Relaxed surfaces of Cu2ZrTe3 (C2/m)

Miller indices refer to the conventional cell with roughly a = 20.5 Å, b = 4.1 Å, c = 7.4 Å, beta = 99.1°. A slab's termination, or an adsorbate's site, needn't be the most stable one. Unless it was free, the lattice is the bulk crystal's, which may come from another functional.

A (100) slab (4 Cu, 6 Te and 2 Zr atoms), relaxed in RPBE:
12
Lattice="4.1509 0 0 0 7.5498 0 0 0 23.2851" pbc="T T F"
Cu 0 0.995 7.877
Te 0 5.994 8.094
Te 2.075 2.434 8.242
Zr 2.075 7.379 9.505
Cu 2.075 2.449 10.898
Te 0 0.785 11.629
Te 2.075 5.018 11.656
Cu 0 3.354 12.387
Zr 0 5.974 13.78
Te 0 3.369 15.044
Te 2.075 7.36 15.191
Cu 2.075 4.808 15.408

A (100) slab with H added as an adsorbate (8 Cu, 1 H, 12 Te and 4 Zr atoms), relaxed in RPBE with the first 14 atoms held:
25
Lattice="-8.3017 0 0 -4.1509 -7.5498 0 0 0 23.2851" pbc="T T F"
Cu -8.302 -6.555 6.627
Cu -4.151 -6.555 6.627
Te -8.302 -1.556 6.844
Te -4.151 -1.556 6.844
Te -10.377 -5.115 6.992
Te -6.226 -5.115 6.992
Zr -6.226 -0.171 8.255
Zr -2.075 -0.171 8.255
Cu -10.377 -5.101 9.648
Cu -6.226 -5.101 9.648
Te -8.302 -6.764 10.379
Te -4.151 -6.764 10.379
Te -6.226 -2.532 10.406
Te -2.075 -2.532 10.406
Cu -4.151 -4.209 11.139
Cu -8.302 -4.206 11.151
Zr -4.156 -1.575 12.477
Zr -8.302 -1.544 12.506
Te -4.151 -4.17 13.783
Te -8.303 -4.149 13.805
H -8.253 -0.119 13.821
Te -2.177 -0.153 14.036
Cu -6.223 -2.706 14.128
Cu -2.081 -2.702 14.126
Te -6.117 -0.156 14.063

A (100) slab with H added as an adsorbate (8 Cu, 1 H, 12 Te and 4 Zr atoms), relaxed in RPBE with the first 14 atoms held:
25
Lattice="-8.3017 0 0 -4.1509 -7.5498 0 0 0 23.2851" pbc="T T F"
Cu -8.302 -6.555 6.627
Cu -4.151 -6.555 6.627
Te -8.302 -1.556 6.844
Te -4.151 -1.556 6.844
Te -10.377 -5.115 6.992
Te -6.226 -5.115 6.992
Zr -6.226 -0.171 8.255
Zr -2.075 -0.171 8.255
Cu -10.377 -5.101 9.648
Cu -6.226 -5.101 9.648
Te -8.302 -6.764 10.379
Te -4.151 -6.764 10.379
Te -6.226 -2.532 10.406
Te -2.075 -2.532 10.406
H -5.781 -4.963 11.247
Cu -8.325 -4.206 11.161
Cu -4.247 -4.242 11.238
Zr -8.263 -1.546 12.501
Zr -4.113 -1.535 12.536
Te -8.274 -4.139 13.808
Te -4.093 -4.119 13.869
Te -6.204 -0.146 13.914
Te -2.04 -0.109 13.882
Cu -6.195 -2.697 14.15
Cu -2.021 -2.655 14.169

A (100) slab with H added as an adsorbate (8 Cu, 1 H, 12 Te and 4 Zr atoms), relaxed in RPBE with the first 14 atoms held:
25
Lattice="-8.3017 0 0 -4.1509 -7.5498 0 0 0 23.2851" pbc="T T F"
Cu -8.302 -6.555 6.627
Cu -4.151 -6.555 6.627
Te -8.302 -1.556 6.844
Te -4.151 -1.556 6.844
Te -10.377 -5.115 6.992
Te -6.226 -5.115 6.992
Zr -6.226 -0.171 8.255
Zr -2.075 -0.171 8.255
Cu -10.377 -5.101 9.648
Cu -6.226 -5.101 9.648
Te -8.302 -6.764 10.379
Te -4.151 -6.764 10.379
Te -6.226 -2.532 10.406
Te -2.075 -2.532 10.406
Cu -8.299 -4.19 11.123
Cu -4.152 -4.19 11.124
Zr -8.346 -1.588 12.546
Zr -4.106 -1.588 12.548
Te -8.331 -4.151 13.783
Te -4.122 -4.151 13.785
Te -6.226 -0.214 13.914
Te -2.073 -0.199 13.995
Cu -6.227 -2.76 14.126
Cu -2.077 -2.716 14.546
H -2.067 -3.468 15.886
